Relaxed structures from a DFT study of interstitial H in amorphous In-Sn-Zn oxide (In:Sn:Zn = 3:1:2)

They can include metastable forms and reference structures, such as a clean host or a free molecule. Learned potentials proposed many of the starting structures, and made any amorphous part.

A periodic cell (HIn30O85Sn10Zn20, charge -1), relaxed in r2SCAN:
146
Lattice="12.2567 0 0 0 12.2567 0 0 0 12.2567" pbc="T T T"
O 7.785 3.456 0.143
O 7.585 9.177 0.092
O 9.462 0.983 0.334
Zn 2.629 3.314 0.251
O 9.622 6.167 0.263
In 11.611 10.385 0.316
Zn 7.787 7.099 0.43
O 11.123 3.431 0.634
O 5.928 6.456 0.734
In 5.475 9.301 0.845
O 1.092 9.078 0.973
O 0.263 12.243 1.024
Sn 7.687 1.511 1.13
O 12.245 6.364 1.065
Sn 9.36 4.348 1.172
Sn 6.09 4.383 1.222
O 2.7 6.143 1.478
Zn 10.359 7.505 1.62
O 3.851 0.649 1.71
O 10.322 9.681 1.705
In 10.931 1.229 1.842
In 8.217 10.011 1.992
O 1.895 3.397 2.064
In 0.111 4.442 2.058
O 7.776 5.093 2.128
O 4.172 8.287 2.135
In 2.143 11.587 2.096
O 6.274 2.571 2.248
Sn 1.295 7.476 2.213
O 8.502 7.764 2.328
O 7.765 12.157 2.326
O 9.169 2.542 2.477
Zn 5.337 6.918 2.738
O 6.238 9.767 2.799
O 5.13 4.969 2.905
O 10.445 4.96 2.973
In 3.129 4.731 3.218
O 11.571 7.86 3.224
In 4.918 1.282 3.335
O 11.766 2.575 3.397
O 10.609 12.076 3.538
In 3.848 9.846 3.56
O 1.075 5.715 3.652
Zn 8.186 6.274 3.665
Zn 1.535 2.432 3.95
O 2.096 8.322 3.873
In 10.737 9.779 3.87
O 1.618 0.517 3.962
O 3.623 2.774 4.141
H 1.126 9.557 4.115
O 8.63 10.187 4.119
Sn 9.973 3.255 4.266
In 8.517 0.109 4.351
O 6.452 6.951 4.371
O 0.481 10.224 4.48
Zn 6.688 3.304 4.559
In 11.229 6.283 4.551
O 4.548 11.84 4.557
Zn 12.145 0.061 4.694
O 6.646 1.341 4.701
In 6.876 9.017 4.704
O 8.276 4.345 4.761
O 4.758 8.99 5.238
O 3.515 5.53 5.291
O 9.362 6.867 5.324
In 2.019 6.929 5.426
Zn 2.78 0.056 5.46
O 9.48 1.708 5.464
O 10.83 4.391 5.736
O 1.523 3.178 5.834
In 5.463 6.143 6.026
O 10.736 9.623 6.024
O 5.568 3.928 6.101
In 5.644 0.268 6.312
In 3.571 3.277 6.278
O 0.128 6.516 6.286
O 2.593 10.708 6.448
O 8.277 11.872 6.538
O 7.514 8.816 6.639
O 12.213 11.991 6.598
In 8.939 5.219 6.703
In 0.681 9.913 6.708
O 3.776 1.212 6.753
In 0.342 4.444 6.897
O 2.298 8.193 7.022
In 9.486 8.283 7.026
Sn 3.999 9.413 7.068
Zn 10.182 11.183 7.094
Sn 8.708 1.484 7.496
O 6.979 5.727 7.483
O 5.442 10.785 7.546
O 4.805 7.446 7.602
O 6.653 1.455 7.712
O 8.566 3.45 7.68
Zn 6.546 3.619 7.775
Zn 7.425 10.409 7.78
O 10.3 0.524 8.215
In 0.023 1.117 8.236
O 9.838 6.545 8.175
O 1.669 5.637 8.26
O 12.158 8.838 8.306
Zn 12.24 6.934 8.379
O 9.372 9.86 8.528
O 0.139 3.218 8.586
Zn 3.393 1.221 8.716
O 3.52 3.259 8.652
In 3.038 7.161 8.886
O 1.714 0.391 9.079
In 6.358 6.858 9.149
O 3.52 9.377 9.121
Zn 1.924 4.037 9.375
O 6.772 8.824 9.601
O 8.565 1.646 9.739
O 6.302 3.312 9.685
Zn 11.173 9.624 9.723
O 7.275 11.283 9.72
O 4.619 0.245 9.916
In 6.573 1.069 9.882
In 5.241 10.312 9.944
O 4.542 6.019 9.991
O 11.726 6.121 10.083
Zn 4.631 4.037 10.175
Zn 8.096 3.535 10.331
Sn 9.74 6.329 10.318
O 9.8 4.296 10.427
Sn 8.414 9.728 10.495
O 11.731 1.341 10.559
O 7.743 6.242 10.585
Zn 9.876 0.563 10.671
In 11.621 3.435 10.71
O 9.904 8.316 10.709
O 2.13 7.261 10.843
O 0.468 10.388 10.802
In 1.23 0.285 11.118
O 10.025 10.898 11.073
O 1.306 4.199 11.23
In 2.283 9.335 11.355
O 2.84 1.706 11.508
Zn 0.713 6.154 11.53
O 4.294 8.586 11.559
Sn 4.328 0.4 12.027
O 6.195 1.318 12.002
O 5.456 10.997 11.969
In 3.969 6.543 12.052
O 2.696 11.306 12.087
O 4.435 4.227 12.209

A periodic cell (HIn30O85Sn10Zn20, charge -1), relaxed in HSE06:
146
Lattice="12.2567 0 0 0 12.2567 0 0 0 12.2567" pbc="T T T"
O 7.584 9.19 0.086
Zn 2.627 3.318 0.241
O 7.79 3.455 0.151
O 9.468 1 0.35
O 9.605 6.138 0.251
In 11.608 10.397 0.338
Zn 7.788 7.098 0.414
O 11.1 3.456 0.631
O 5.937 6.436 0.719
In 5.481 9.314 0.85
O 1.067 9.051 0.992
O 0.254 12.242 1.045
Sn 7.686 1.507 1.128
O 12.24 6.354 1.065
Sn 9.346 4.344 1.193
Sn 6.086 4.375 1.226
O 2.699 6.174 1.472
Zn 10.359 7.48 1.62
O 3.872 0.645 1.705
O 10.331 9.686 1.719
In 10.914 1.212 1.87
In 8.235 10.002 1.988
O 1.886 3.421 2.059
In 0.095 4.439 2.051
O 7.763 5.077 2.138
In 2.162 11.615 2.107
O 6.253 2.547 2.191
Sn 1.274 7.455 2.222
O 4.207 8.305 2.154
O 8.509 7.753 2.31
O 7.809 12.163 2.324
O 9.168 2.554 2.483
Zn 5.349 6.911 2.728
O 6.276 9.775 2.777
O 5.1 4.973 2.869
O 10.443 4.96 2.979
In 3.117 4.745 3.209
O 11.56 7.846 3.233
In 4.914 1.311 3.331
O 11.753 2.58 3.384
O 1.07 5.712 3.635
In 3.797 9.835 3.553
O 10.615 12.071 3.554
Zn 8.182 6.279 3.667
Zn 1.529 2.441 3.948
O 2.078 8.303 3.867
In 10.73 9.759 3.884
O 1.611 0.527 3.972
O 3.619 2.789 4.134
H 1.111 9.548 4.123
O 8.636 10.18 4.113
In 8.527 0.098 4.346
Sn 9.977 3.26 4.264
O 6.447 6.959 4.378
O 0.469 10.199 4.503
In 11.232 6.275 4.557
O 4.549 11.879 4.553
Zn 12.154 0.032 4.708
O 6.642 1.333 4.699
Zn 6.748 3.26 4.705
In 6.856 9.03 4.684
O 8.294 4.348 4.774
O 4.75 9.027 5.221
O 3.524 5.551 5.268
O 9.374 6.855 5.327
O 9.456 1.718 5.44
In 2.027 6.932 5.429
Zn 2.791 0.048 5.459
O 10.838 4.384 5.735
O 1.536 3.22 5.824
In 5.465 6.14 6.022
O 10.731 9.611 6.031
O 5.548 3.933 6.138
In 5.623 0.278 6.309
In 3.567 3.273 6.267
O 0.146 6.497 6.273
O 2.598 10.701 6.453
O 8.298 11.88 6.528
O 7.514 8.837 6.606
O 12.223 11.982 6.619
In 8.95 5.221 6.71
In 0.691 9.922 6.722
O 3.769 1.227 6.76
In 0.341 4.445 6.899
O 2.311 8.192 7.016
In 9.464 8.287 7.012
Sn 4.009 9.412 7.057
Zn 10.183 11.177 7.105
Sn 8.706 1.479 7.482
O 6.984 5.732 7.473
O 5.446 10.793 7.516
O 8.556 3.436 7.639
O 4.809 7.437 7.578
O 6.664 1.438 7.703
Zn 6.557 3.626 7.8
Zn 7.425 10.42 7.764
O 10.306 0.551 8.186
O 9.823 6.56 8.161
In 0.019 1.117 8.251
O 1.669 5.66 8.263
O 12.179 8.866 8.314
Zn 0.008 6.961 8.377
O 9.361 9.854 8.525
O 0.138 3.213 8.574
Zn 3.387 1.238 8.731
O 3.513 3.274 8.667
In 3.055 7.177 8.889
O 1.704 0.41 9.097
In 6.364 6.865 9.133
O 3.574 9.361 9.094
Zn 1.906 4.05 9.364
O 6.765 8.82 9.607
O 8.565 1.629 9.729
O 6.314 3.297 9.696
Zn 11.172 9.599 9.747
O 7.268 11.271 9.718
O 4.626 0.255 9.919
In 6.58 1.059 9.875
In 5.245 10.318 9.931
O 4.555 6.04 9.989
O 11.715 6.173 10.08
Zn 4.651 4.054 10.169
Sn 9.738 6.324 10.299
Zn 8.116 3.514 10.353
O 9.822 4.296 10.361
O 7.753 6.237 10.549
Sn 8.407 9.722 10.486
O 11.736 1.336 10.568
Zn 9.873 0.557 10.691
In 11.611 3.418 10.722
O 9.875 8.307 10.698
O 2.135 7.271 10.835
O 0.466 10.373 10.841
In 1.232 0.274 11.125
O 10.014 10.884 11.081
O 1.28 4.193 11.223
In 2.268 9.318 11.435
O 2.836 1.686 11.532
Zn 0.711 6.159 11.518
O 4.266 8.583 11.601
O 5.42 10.979 11.948
Sn 4.331 0.394 12.025
O 6.221 1.267 11.991
In 3.98 6.545 12.055
O 2.685 11.308 12.102
O 4.439 4.232 12.204

A periodic cell (In30O85Sn10Zn20), relaxed in r2SCAN:
145
Lattice="12.2567 0 0 0 12.2567 0 0 0 12.2567" pbc="T T T"
O 4.394 4.28 0.009
O 7.701 3.443 0.137
O 7.558 9.175 0.099
O 9.653 6.153 0.247
In 11.602 10.373 0.246
O 9.351 1.046 0.305
Zn 2.585 3.337 0.266
Zn 7.755 7.101 0.508
O 11.105 3.425 0.637
O 0.108 0.088 0.857
O 5.833 6.609 0.879
O 1.096 9.116 0.976
In 5.388 9.371 1.006
Sn 7.57 1.523 1.142
Sn 9.306 4.335 1.107
O 0.043 6.424 1.145
Sn 6.007 4.433 1.323
Zn 10.425 7.452 1.63
O 10.341 9.634 1.617
O 2.771 6.336 1.651
O 3.774 0.351 1.804
In 10.835 1.315 1.794
In 8.273 9.948 1.985
O 1.88 3.479 2.069
In 0.068 4.486 2.087
O 7.736 5.135 2.055
In 1.807 11.752 2.061
O 6.118 2.559 2.239
Sn 1.315 7.624 2.348
O 8.596 7.706 2.339
O 7.715 12.134 2.297
O 9.087 2.593 2.447
O 3.951 8.67 2.383
Zn 5.181 7.101 2.807
O 6.396 9.554 2.823
O 10.377 5.004 2.954
O 5.065 5.095 2.969
In 3.081 4.797 3.279
O 11.627 7.896 3.264
In 4.724 1.272 3.379
O 11.718 2.646 3.385
O 0.694 10.615 3.445
O 10.582 12.213 3.501
Zn 8.156 6.244 3.641
In 10.948 9.911 3.682
O 1.031 5.671 3.757
O 1.74 0.68 3.892
Zn 1.455 2.548 4.01
O 2.046 8.263 4.14
In 3.603 9.795 4.104
O 8.782 10.184 4.093
O 3.576 2.848 4.183
Sn 9.903 3.297 4.231
In 8.471 0.08 4.288
O 6.449 6.937 4.374
Zn 12.247 0.014 4.522
In 11.227 6.289 4.547
O 4.371 11.758 4.552
O 6.477 1.269 4.676
Zn 6.715 3.197 4.711
O 8.206 4.401 4.744
In 7.045 8.949 4.735
O 9.229 1.774 5.356
O 3.494 5.495 5.414
O 9.414 6.909 5.378
O 4.927 8.872 5.414
In 1.969 6.838 5.624
Zn 2.538 0.111 5.659
O 10.773 4.374 5.728
O 1.48 3.115 5.937
O 11.036 9.801 5.858
In 5.471 6.13 6.032
O 2.689 10.436 6.118
O 5.552 3.904 6.155
In 5.578 0.198 6.31
In 3.551 3.278 6.322
O 0.044 6.484 6.363
O 0.55 12.086 6.412
O 8.194 11.848 6.488
O 7.735 8.812 6.646
In 8.914 5.255 6.719
O 3.738 1.179 6.788
In 0.767 9.888 6.763
In 0.255 4.411 6.912
Zn 10.042 11.141 6.93
In 9.751 8.314 7.036
O 2.278 8.168 7.199
Sn 4.071 9.302 7.19
Sn 8.671 1.478 7.425
O 6.963 5.715 7.514
O 5.437 10.759 7.591
O 10.437 0.58 7.737
O 6.61 1.419 7.697
O 8.54 3.446 7.657
O 4.796 7.369 7.694
Zn 6.535 3.605 7.81
Zn 7.416 10.329 7.814
In 0.104 1.142 8.113
O 9.83 6.526 8.219
O 11.95 8.757 8.166
O 1.657 5.615 8.266
Zn 12.224 6.866 8.45
O 9.439 9.944 8.469
O 0.139 3.217 8.609
O 3.528 3.245 8.711
Zn 3.419 1.226 8.768
In 3.039 7.083 8.972
O 1.727 0.367 9.06
In 6.375 6.828 9.195
O 3.535 9.371 9.202
Zn 1.914 4.024 9.388
O 8.6 1.538 9.613
O 6.787 8.82 9.559
O 6.302 3.255 9.711
Zn 11.139 9.648 9.674
O 7.258 11.254 9.772
In 6.554 1.027 9.872
O 4.585 0.202 9.963
In 5.254 10.283 10.036
O 4.559 5.999 10.069
O 11.704 6.085 10.147
Zn 4.657 4.021 10.239
Zn 8.102 3.436 10.333
Sn 9.706 6.313 10.345
O 11.676 1.321 10.446
O 9.76 4.264 10.456
Sn 8.397 9.711 10.543
O 9.89 8.32 10.649
Zn 9.848 0.562 10.721
In 11.602 3.421 10.7
O 7.714 6.26 10.675
O 0.455 10.337 10.725
O 2.12 7.237 10.894
In 1.172 0.291 11.068
O 10.004 10.903 11.069
O 1.285 4.198 11.243
In 2.269 9.324 11.403
O 2.795 1.685 11.594
Zn 0.68 6.157 11.599
O 4.26 8.605 11.692
O 6.109 1.301 11.994
O 5.412 10.989 12.036
Sn 4.259 0.359 12.078
In 3.943 6.548 12.101
O 2.569 11.309 12.156
